Relaxed structures from a DFT study of cyclo[CCHCHCHCH] adsorbed on Si-terminated CoSi2(111) precovered with 2.0 Co(Cp) per nm²

They can include metastable forms and reference structures, such as a clean host or a free molecule. Learned potentials proposed many of the starting structures, and made any amorphous part.

A slab (C20Co51H19Si96), relaxed in rev-vdW-DF2 with the first 72 atoms held:
186
Lattice="13.1029 0 0 -6.5515 11.3475 0 0 0 27.5" pbc="T T F"
Si 4.368 0 6
Si 10.919 0 6
Si 1.092 1.891 6
Si 7.643 1.891 6
Si -2.184 3.783 6
Si 4.368 3.783 6
Si 1.092 5.674 6
Si 7.643 5.674 6
Si -2.184 7.565 6
Si 4.368 7.565 6
Si -5.46 9.456 6
Si 1.092 9.456 6
Co 2.184 0 6.772
Co 8.735 0 6.772
Co -1.092 1.891 6.772
Co 5.46 1.891 6.772
Co 2.184 3.783 6.772
Co 8.735 3.783 6.772
Co -1.092 5.674 6.772
Co 5.459 5.674 6.772
Co -4.368 7.565 6.772
Co 2.184 7.565 6.772
Co -1.092 9.456 6.772
Co 5.459 9.456 6.772
Si 0 0 7.544
Si 6.551 0 7.544
Si 3.276 1.891 7.544
Si 9.827 1.891 7.544
Si 0 3.783 7.544
Si 6.551 3.783 7.544
Si -3.276 5.674 7.544
Si 3.276 5.674 7.544
Si 0 7.565 7.544
Si 6.551 7.565 7.544
Si -3.276 9.456 7.544
Si 3.276 9.456 7.544
Si 2.184 0 9.088
Si 8.735 0 9.088
Si -1.092 1.891 9.088
Si 5.46 1.891 9.088
Si 2.184 3.783 9.088
Si 8.735 3.783 9.088
Si -1.092 5.674 9.088
Si 5.459 5.674 9.088
Si -4.368 7.565 9.088
Si 2.184 7.565 9.088
Si -1.092 9.456 9.088
Si 5.459 9.456 9.088
Co 0 0 9.861
Co 6.551 0 9.861
Co 3.276 1.891 9.861
Co 9.827 1.891 9.861
Co 0 3.783 9.861
Co 6.551 3.783 9.861
Co -3.276 5.674 9.861
Co 3.276 5.674 9.861
Co 0 7.565 9.861
Co 6.551 7.565 9.861
Co -3.276 9.456 9.861
Co 3.276 9.456 9.861
Si 4.368 0 10.633
Si 10.919 0 10.633
Si 1.092 1.891 10.633
Si 7.643 1.891 10.633
Si -2.184 3.783 10.633
Si 4.368 3.783 10.633
Si 1.092 5.674 10.633
Si 7.643 5.674 10.633
Si -2.184 7.565 10.633
Si 4.368 7.565 10.633
Si -5.46 9.456 10.633
Si 1.092 9.456 10.633
Si 6.556 0.005 12.178
Si 13.1 0.001 12.182
Si 3.273 1.883 12.181
Si 9.825 1.883 12.181
Si 0.007 3.795 12.177
Si 6.563 3.772 12.182
Si -3.281 5.684 12.181
Si 3.275 5.686 12.18
Si -0.001 7.56 12.18
Si 6.552 7.568 12.182
Si -3.281 9.456 12.184
Si 3.289 9.46 12.179
Co 4.373 -0.001 12.947
Co 1.091 1.902 12.942
Co -2.185 3.784 12.902
Co 4.369 3.782 12.901
Co 7.643 5.672 12.949
Co 1.1 9.457 12.911
Co 10.915 0.003 12.97
Co 7.655 1.88 12.971
Co 1.096 5.683 12.966
Co -2.187 7.567 12.952
Co 4.367 7.572 12.968
Co 7.64 9.457 12.955
Si 2.182 0.002 13.714
Si -1.093 1.896 13.701
Si 5.464 1.889 13.711
Si 2.19 3.791 13.71
Si 8.736 3.78 13.719
Si -1.093 5.679 13.716
Si 5.458 5.675 13.69
Si 2.192 7.573 13.734
Si 8.726 7.566 13.736
Si -1.092 9.455 13.699
Si 5.463 9.46 13.735
Si 2.189 11.336 13.749
Si 4.373 3.775 15.145
Si 10.914 3.785 15.145
Si 1.105 1.92 15.227
Si 7.65 5.654 15.25
Si 1.066 9.447 15.153
Si -2.176 11.339 15.244
Si 7.656 1.865 15.273
Si 1.096 5.68 15.264
Si -2.202 7.559 15.254
Si 4.38 7.584 15.275
Si -5.437 9.45 15.264
Si 4.352 11.339 15.28
Co 2.199 0.006 16.035
Co 5.441 1.939 16.041
Co -1.12 1.953 16.019
Co -1.125 5.61 16.045
Co 5.443 5.613 15.989
Co -1.062 9.444 16.018
Co 2.253 3.792 16.055
Co 8.805 3.756 16.061
Co 2.151 7.63 16.076
Co 8.718 7.557 16.069
Co 5.523 9.497 16.05
Co 2.155 11.245 16.111
Si 6.508 0.029 16.647
Si 0.045 0.087 16.607
Si 0.062 3.777 16.639
Si 6.605 3.788 16.63
Si 3.267 5.72 16.642
Si -0.044 7.512 16.632
Si 9.81 1.823 16.669
Si 3.264 1.861 16.652
Si 9.799 5.7 16.672
Si 6.536 7.532 16.744
Si -3.279 9.456 16.695
Si 3.297 9.421 16.829
Co -2.173 3.772 17.777
Co 4.377 3.766 17.776
Co 0.948 9.427 17.797
C 4.731 9.319 18.052
H 4.908 7.142 18.562
C 5.427 8.104 18.55
H 11.523 0.085 18.701
C 5.299 10.396 18.795
H -1.457 9.294 19.335
H 4.078 1.424 19.424
C 4.23 2.501 19.442
H 6.469 2.708 19.426
C 5.489 3.179 19.446
H -0.04 4.725 19.45
C -0.375 9.349 19.422
H 6.565 0.212 19.498
H -0.615 2.084 19.488
C 10.338 2.754 19.507
C -1.341 2.893 19.488
H 2.13 3.294 19.475
C 3.199 3.491 19.484
C 9.765 4.064 19.487
C -1.037 4.29 19.457
H 8.704 4.3 19.482
C 5.236 4.586 19.498
C 3.819 4.779 19.521
C -2.27 5.015 19.459
H 5.993 5.367 19.52
H -2.381 6.097 19.452
H 0.241 7.186 19.466
C 0.525 8.236 19.467
C 0.405 10.545 19.482
H 9.786 1.819 19.564
H 3.3 5.732 19.594
H 2.773 8.163 19.604
C 6.295 8.517 19.613
C 1.858 8.746 19.551
C 1.784 10.172 19.557
H 2.635 10.845 19.613
C 6.236 9.901 19.735
H 6.945 7.853 20.183
H 6.836 10.51 20.41

A slab (C20Co51H19Si96), relaxed in rev-vdW-DF2 with the first 72 atoms held:
186
Lattice="13.1029 0 0 -6.5515 11.3475 0 0 0 27.5" pbc="T T F"
Si 4.368 0 6
Si 10.919 0 6
Si 1.092 1.891 6
Si 7.643 1.891 6
Si -2.184 3.783 6
Si 4.368 3.783 6
Si 1.092 5.674 6
Si 7.643 5.674 6
Si -2.184 7.565 6
Si 4.368 7.565 6
Si -5.46 9.456 6
Si 1.092 9.456 6
Co 2.184 0 6.772
Co 8.735 0 6.772
Co -1.092 1.891 6.772
Co 5.46 1.891 6.772
Co 2.184 3.783 6.772
Co 8.735 3.783 6.772
Co -1.092 5.674 6.772
Co 5.459 5.674 6.772
Co -4.368 7.565 6.772
Co 2.184 7.565 6.772
Co -1.092 9.456 6.772
Co 5.459 9.456 6.772
Si 0 0 7.544
Si 6.551 0 7.544
Si 3.276 1.891 7.544
Si 9.827 1.891 7.544
Si 0 3.783 7.544
Si 6.551 3.783 7.544
Si -3.276 5.674 7.544
Si 3.276 5.674 7.544
Si 0 7.565 7.544
Si 6.551 7.565 7.544
Si -3.276 9.456 7.544
Si 3.276 9.456 7.544
Si 2.184 0 9.088
Si 8.735 0 9.088
Si -1.092 1.891 9.088
Si 5.46 1.891 9.088
Si 2.184 3.783 9.088
Si 8.735 3.783 9.088
Si -1.092 5.674 9.088
Si 5.459 5.674 9.088
Si -4.368 7.565 9.088
Si 2.184 7.565 9.088
Si -1.092 9.456 9.088
Si 5.459 9.456 9.088
Co 0 0 9.861
Co 6.551 0 9.861
Co 3.276 1.891 9.861
Co 9.827 1.891 9.861
Co 0 3.783 9.861
Co 6.551 3.783 9.861
Co -3.276 5.674 9.861
Co 3.276 5.674 9.861
Co 0 7.565 9.861
Co 6.551 7.565 9.861
Co -3.276 9.456 9.861
Co 3.276 9.456 9.861
Si 4.368 0 10.633
Si 10.919 0 10.633
Si 1.092 1.891 10.633
Si 7.643 1.891 10.633
Si -2.184 3.783 10.633
Si 4.368 3.783 10.633
Si 1.092 5.674 10.633
Si 7.643 5.674 10.633
Si -2.184 7.565 10.633
Si 4.368 7.565 10.633
Si -5.46 9.456 10.633
Si 1.092 9.456 10.633
Si 6.556 0.005 12.178
Si 13.1 0.001 12.182
Si 3.274 1.883 12.181
Si 9.825 1.883 12.181
Si 0.007 3.795 12.177
Si 6.564 3.773 12.182
Si -3.28 5.684 12.181
Si 3.275 5.686 12.18
Si -0.001 7.56 12.18
Si 6.552 7.568 12.182
Si -3.281 9.456 12.184
Si 3.29 9.46 12.179
Co 4.373 -0.001 12.947
Co 1.092 1.902 12.942
Co -2.184 3.785 12.902
Co 4.369 3.782 12.901
Co 7.644 5.672 12.95
Co 1.1 9.457 12.911
Co 10.916 0.003 12.97
Co 7.656 1.88 12.97
Co 1.097 5.683 12.966
Co -2.187 7.567 12.952
Co 4.367 7.572 12.967
Co 7.64 9.457 12.955
Si 2.183 0.002 13.714
Si -1.092 1.896 13.702
Si 5.464 1.889 13.711
Si 2.19 3.791 13.71
Si 8.737 3.78 13.719
Si -1.093 5.679 13.715
Si 5.458 5.675 13.69
Si 2.192 7.573 13.733
Si 8.727 7.566 13.736
Si -1.091 9.455 13.699
Si 5.463 9.46 13.735
Si 2.19 11.336 13.75
Si 4.374 3.775 15.145
Si 10.915 3.785 15.145
Si 1.105 1.921 15.227
Si 7.651 5.654 15.25
Si 1.066 9.447 15.153
Si -2.175 11.339 15.244
Si 7.657 1.865 15.272
Si 1.097 5.679 15.264
Si -2.201 7.559 15.254
Si 4.381 7.584 15.274
Si -5.436 9.45 15.264
Si 4.352 11.339 15.28
Co 2.2 0.006 16.035
Co 5.442 1.939 16.041
Co -1.119 1.954 16.021
Co -1.124 5.61 16.044
Co 5.444 5.612 15.989
Co -1.061 9.444 16.019
Co 5.524 9.498 16.05
Co 2.254 3.792 16.055
Co 8.805 3.756 16.06
Co 2.152 7.63 16.076
Co 8.718 7.557 16.069
Co 2.155 11.245 16.111
Si 6.509 0.029 16.647
Si 0.046 0.087 16.608
Si 0.062 3.777 16.64
Si 6.606 3.787 16.631
Si 3.267 5.72 16.641
Si -0.043 7.512 16.632
Si 9.81 1.823 16.669
Si 3.265 1.861 16.651
Si 9.8 5.7 16.671
Si 6.536 7.532 16.744
Si -3.278 9.456 16.696
Si 3.297 9.421 16.828
Co -2.172 3.776 17.777
Co 4.379 3.765 17.776
Co 0.95 9.427 17.797
C 4.73 9.319 18.051
C 5.426 8.102 18.549
H 4.905 7.141 18.56
H 11.52 0.083 18.702
C 5.297 10.395 18.796
H -1.453 9.259 19.335
H 4.111 1.417 19.419
C 4.248 2.495 19.44
H 6.485 2.734 19.429
C 5.497 3.191 19.447
H -2.317 6.11 19.443
C -0.371 9.33 19.422
H 6.536 0.2 19.496
H -0.664 2.05 19.497
C 10.308 2.78 19.509
C -1.368 2.879 19.493
H 2.137 3.256 19.471
C 3.203 3.47 19.482
C 9.772 4.105 19.485
C -1.025 4.267 19.458
H 8.718 4.371 19.477
C 5.224 4.594 19.501
H -0.016 4.675 19.453
C 3.804 4.767 19.522
C -2.237 5.026 19.455
H 5.97 5.385 19.525
H 0.277 7.177 19.468
C 0.545 8.231 19.468
C 0.391 10.538 19.481
H 9.729 1.86 19.566
H 3.272 5.713 19.594
H 2.793 8.19 19.607
C 6.293 8.515 19.613
C 1.87 8.76 19.552
C 1.775 10.185 19.556
H 2.616 10.87 19.61
C 6.233 9.899 19.737
H 6.942 7.851 20.183
H 6.832 10.508 20.413

A slab (C20Co51H19Si96), relaxed in rev-vdW-DF2 with the first 72 atoms held:
186
Lattice="13.1029 0 0 -6.5515 11.3475 0 0 0 27.5" pbc="T T F"
Si 4.368 0 6
Si 10.919 0 6
Si 1.092 1.891 6
Si 7.643 1.891 6
Si -2.184 3.783 6
Si 4.368 3.783 6
Si 1.092 5.674 6
Si 7.643 5.674 6
Si -2.184 7.565 6
Si 4.368 7.565 6
Si -5.46 9.456 6
Si 1.092 9.456 6
Co 2.184 0 6.772
Co 8.735 0 6.772
Co -1.092 1.891 6.772
Co 5.46 1.891 6.772
Co 2.184 3.783 6.772
Co 8.735 3.783 6.772
Co -1.092 5.674 6.772
Co 5.459 5.674 6.772
Co -4.368 7.565 6.772
Co 2.184 7.565 6.772
Co -1.092 9.456 6.772
Co 5.459 9.456 6.772
Si 0 0 7.544
Si 6.551 0 7.544
Si 3.276 1.891 7.544
Si 9.827 1.891 7.544
Si 0 3.783 7.544
Si 6.551 3.783 7.544
Si -3.276 5.674 7.544
Si 3.276 5.674 7.544
Si 0 7.565 7.544
Si 6.551 7.565 7.544
Si -3.276 9.456 7.544
Si 3.276 9.456 7.544
Si 2.184 0 9.088
Si 8.735 0 9.088
Si -1.092 1.891 9.088
Si 5.46 1.891 9.088
Si 2.184 3.783 9.088
Si 8.735 3.783 9.088
Si -1.092 5.674 9.088
Si 5.459 5.674 9.088
Si -4.368 7.565 9.088
Si 2.184 7.565 9.088
Si -1.092 9.456 9.088
Si 5.459 9.456 9.088
Co 0 0 9.861
Co 6.551 0 9.861
Co 3.276 1.891 9.861
Co 9.827 1.891 9.861
Co 0 3.783 9.861
Co 6.551 3.783 9.861
Co -3.276 5.674 9.861
Co 3.276 5.674 9.861
Co 0 7.565 9.861
Co 6.551 7.565 9.861
Co -3.276 9.456 9.861
Co 3.276 9.456 9.861
Si 4.368 0 10.633
Si 10.919 0 10.633
Si 1.092 1.891 10.633
Si 7.643 1.891 10.633
Si -2.184 3.783 10.633
Si 4.368 3.783 10.633
Si 1.092 5.674 10.633
Si 7.643 5.674 10.633
Si -2.184 7.565 10.633
Si 4.368 7.565 10.633
Si -5.46 9.456 10.633
Si 1.092 9.456 10.633
Si 6.561 0.01 12.178
Si 3.275 1.897 12.179
Si 9.83 1.912 12.182
Si -0.006 3.787 12.182
Si 6.559 3.777 12.177
Si -3.258 5.676 12.182
Si 3.26 5.673 12.185
Si -0.004 7.564 12.183
Si 6.55 7.57 12.177
Si -3.275 9.441 12.183
Si 3.268 9.451 12.182
Si -6.547 11.342 12.177
Co 10.916 0.005 12.9
Co 1.091 1.888 12.942
Co 4.378 3.782 12.939
Co 7.651 5.674 12.904
Co 4.363 7.565 12.945
Co 1.087 9.463 12.947
Co -2.18 11.344 12.906
Co 7.65 1.899 12.966
Co -2.18 3.799 12.986
Co 1.07 5.674 12.967
Co -2.176 7.557 12.979
Co -5.456 9.453 12.957
Si 8.738 0.003 13.713
Si -1.091 1.894 13.695
Si 5.463 1.894 13.715
Si 2.184 3.785 13.696
Si 8.744 3.788 13.736
Si 5.461 5.675 13.688
Si -4.363 7.562 13.72
Si 2.174 7.562 13.718
Si -1.091 9.457 13.713
Si 5.455 9.458 13.705
Si -4.363 11.345 13.709
Si -1.093 5.676 13.799
Si 4.366 0.005 15.148
Si 10.921 0.004 15.146
Si 7.641 5.668 15.146
Si 1.105 1.861 15.234
Si 4.375 3.774 15.239
Si 4.354 7.559 15.24
Si 1.084 9.468 15.241
Si 7.644 1.89 15.263
Si -2.158 3.791 15.3
Si 1.07 5.655 15.279
Si -2.181 7.553 15.29
Si 7.636 9.462 15.251
Co 12.001 1.843 16.003
Co 2.185 3.774 15.992
Co 5.51 5.669 16.002
Co 2.165 7.558 16.034
Co -1.127 9.515 16.043
Co 5.419 9.512 16.037
Co -4.3 11.33 16.049
Co 8.801 0.001 16.051
Co 5.435 1.826 16.054
Co 8.695 3.833 16.079
Co 8.684 7.519 16.052
Co -1.103 5.7 16.213
Si 0.046 0.005 16.635
Si 9.819 1.926 16.637
Si 3.29 5.663 16.638
Si 6.497 7.614 16.6
Si 0.062 11.34 16.649
Si 3.253 1.927 16.652
Si 6.508 3.739 16.653
Si 9.798 5.691 16.698
Si 0.003 7.64 16.697
Si -3.303 9.399 16.653
Si 3.247 9.412 16.656
Si 0.049 3.705 16.759
Co 7.532 5.716 17.782
Co -2.187 11.32 17.768
Co 4.368 11.34 17.77
C -0.558 4.829 18.12
H 10.614 3.81 18.639
H 1.268 6.043 18.667
C -1.696 4.484 18.96
C 0.294 5.659 18.961
H 5.161 6.399 19.243
C 6.207 6.125 19.357
C 7.321 7.023 19.404
H 7.265 8.109 19.355
H 4.51 9.015 19.447
C 3.204 0.322 19.468
C 5.518 0.366 19.468
H 2.167 0.648 19.464
H 6.545 0.725 19.488
C 10.15 0.904 19.483
C 11.578 0.997 19.482
C 4.345 1.185 19.469
H 9.454 1.74 19.523
H -0.952 1.921 19.489
H 4.313 2.271 19.479
H 6.115 3.885 19.504
C 6.713 4.793 19.475
C 8.514 6.248 19.541
H -3.496 9.423 19.503
H -0.798 9.472 19.455
C 4.447 10.1 19.456
C -2.879 10.318 19.468
C -1.448 10.344 19.468
H 2.231 10.463 19.46
H 6.601 10.738 19.484
C 3.24 10.867 19.467
C 5.548 11.012 19.465
C 8.134 4.87 19.592
H -3.571 6.624 19.617
H 8.81 4.029 19.705
C -1.525 5.052 20.211
C -0.296 5.789 20.207
H -2.198 4.955 21.064
H 0.111 6.344 21.051

A slab (C20Co51H19Si96), relaxed in rev-vdW-DF2 with the first 72 atoms held:
186
Lattice="13.1029 0 0 -6.5515 11.3475 0 0 0 27.5" pbc="T T F"
Si 4.368 0 6
Si 10.919 0 6
Si 1.092 1.891 6
Si 7.643 1.891 6
Si -2.184 3.783 6
Si 4.368 3.783 6
Si 1.092 5.674 6
Si 7.643 5.674 6
Si -2.184 7.565 6
Si 4.368 7.565 6
Si -5.46 9.456 6
Si 1.092 9.456 6
Co 2.184 0 6.772
Co 8.735 0 6.772
Co -1.092 1.891 6.772
Co 5.46 1.891 6.772
Co 2.184 3.783 6.772
Co 8.735 3.783 6.772
Co -1.092 5.674 6.772
Co 5.459 5.674 6.772
Co -4.368 7.565 6.772
Co 2.184 7.565 6.772
Co -1.092 9.456 6.772
Co 5.459 9.456 6.772
Si 0 0 7.544
Si 6.551 0 7.544
Si 3.276 1.891 7.544
Si 9.827 1.891 7.544
Si 0 3.783 7.544
Si 6.551 3.783 7.544
Si -3.276 5.674 7.544
Si 3.276 5.674 7.544
Si 0 7.565 7.544
Si 6.551 7.565 7.544
Si -3.276 9.456 7.544
Si 3.276 9.456 7.544
Si 2.184 0 9.088
Si 8.735 0 9.088
Si -1.092 1.891 9.088
Si 5.46 1.891 9.088
Si 2.184 3.783 9.088
Si 8.735 3.783 9.088
Si -1.092 5.674 9.088
Si 5.459 5.674 9.088
Si -4.368 7.565 9.088
Si 2.184 7.565 9.088
Si -1.092 9.456 9.088
Si 5.459 9.456 9.088
Co 0 0 9.861
Co 6.551 0 9.861
Co 3.276 1.891 9.861
Co 9.827 1.891 9.861
Co 0 3.783 9.861
Co 6.551 3.783 9.861
Co -3.276 5.674 9.861
Co 3.276 5.674 9.861
Co 0 7.565 9.861
Co 6.551 7.565 9.861
Co -3.276 9.456 9.861
Co 3.276 9.456 9.861
Si 4.368 0 10.633
Si 10.919 0 10.633
Si 1.092 1.891 10.633
Si 7.643 1.891 10.633
Si -2.184 3.783 10.633
Si 4.368 3.783 10.633
Si 1.092 5.674 10.633
Si 7.643 5.674 10.633
Si -2.184 7.565 10.633
Si 4.368 7.565 10.633
Si -5.46 9.456 10.633
Si 1.092 9.456 10.633
Si -0.008 0.017 12.179
Si 3.252 1.889 12.179
Si 9.846 1.889 12.181
Si -0.006 3.765 12.184
Si 6.536 3.785 12.179
Si -3.268 5.661 12.176
Si 3.29 5.681 12.18
Si 0.007 7.582 12.179
Si 6.546 7.554 12.179
Si -3.263 9.457 12.177
Si 3.288 9.475 12.178
Si -0.014 11.338 12.181
Co 7.643 1.886 12.894
Co 1.096 5.672 12.894
Co 7.643 5.663 12.941
Co -2.172 7.561 12.941
Co -5.461 9.46 12.895
Co 4.354 0.003 12.956
Co 10.931 0.015 12.998
Co 1.073 1.889 13.002
Co -2.175 3.77 12.979
Co 4.352 3.779 12.953
Co 4.374 7.58 12.954
Co 1.102 9.47 12.954
Si 8.744 0.009 13.717
Si 5.452 1.891 13.689
Si 2.174 3.781 13.717
Si 8.734 3.774 13.692
Si -1.084 5.672 13.696
Si 5.454 5.674 13.73
Si -4.361 7.557 13.666
Si 2.189 7.571 13.684
Si -1.089 9.463 13.735
Si 5.468 9.465 13.718
Si -4.377 11.345 13.717
Si -1.095 1.895 13.824
Si 7.629 1.885 15.134
Si 1.099 5.683 15.134
Si -5.44 9.425 15.132
Si 4.342 3.776 15.248
Si 7.638 5.668 15.23
Si -2.183 7.566 15.23
Si 1.104 9.472 15.249
Si 10.954 0.005 15.313
Si 1.064 1.863 15.318
Si 10.916 3.78 15.285
Si 4.373 7.58 15.251
Si -2.203 11.345 15.255
Co 5.485 1.884 16.008
Co 8.687 3.747 16.012
Co -1.046 5.694 16.021
Co 2.171 7.538 15.998
Co 8.731 7.569 15.971
Co 8.714 0.047 16.051
Co 2.147 3.824 16.051
Co 5.443 5.672 16.071
Co -1.089 9.466 16.08
Co 5.542 9.461 16.056
Co -4.412 11.277 16.051
Co 11.976 1.938 16.258
Si 6.511 3.814 16.613
Si 9.829 5.661 16.627
Si 6.547 7.514 16.62
Si -0.011 7.612 16.61
Si -3.237 9.433 16.639
Si 3.267 1.882 16.658
Si 9.782 1.918 16.674
Si -0.007 3.835 16.677
Si 3.299 5.68 16.657
Si 3.289 9.457 16.652
Si -0.019 11.328 16.66
Si -6.526 11.314 16.838
Co 7.544 1.937 17.766
Co 1.109 5.805 17.769
Co 7.756 9.214 17.778
C -0.639 1.106 18.162
H 1.177 2.331 18.652
H 4.06 11.324 18.732
C 11.403 0.658 19.043
C 0.229 1.92 18.995
H -3.656 7.357 19.149
H 5.253 2.824 19.246
H 1.571 8.246 19.199
C 6.269 2.451 19.349
H 6.773 6.962 19.288
C 1.354 7.188 19.325
C -4.407 8.128 19.305
C 7.46 3.246 19.399
H 7.506 4.332 19.354
C 2.321 6.14 19.442
H 3.402 6.268 19.45
C 0.052 6.597 19.399
H -0.893 7.134 19.355
C 7.282 7.922 19.354
H 5.977 0.226 19.469
C 6.654 1.078 19.453
C 8.578 2.367 19.527
C 0.212 5.186 19.549
C -4.163 9.528 19.48
H -3.185 10.006 19.51
C 8.078 1.026 19.566
H 9.623 2.654 19.608
H -0.582 4.451 19.642
C 1.615 4.905 19.584
C 6.657 9.196 19.558
H 5.59 9.386 19.629
C -5.421 10.183 19.638
H 8.674 0.123 19.659
H 2.072 3.927 19.696
H -5.57 11.246 19.803
C 11.626 1.162 20.314
C -0.283 1.952 20.284
H 0.155 2.465 21.141
H 11.011 0.982 21.196
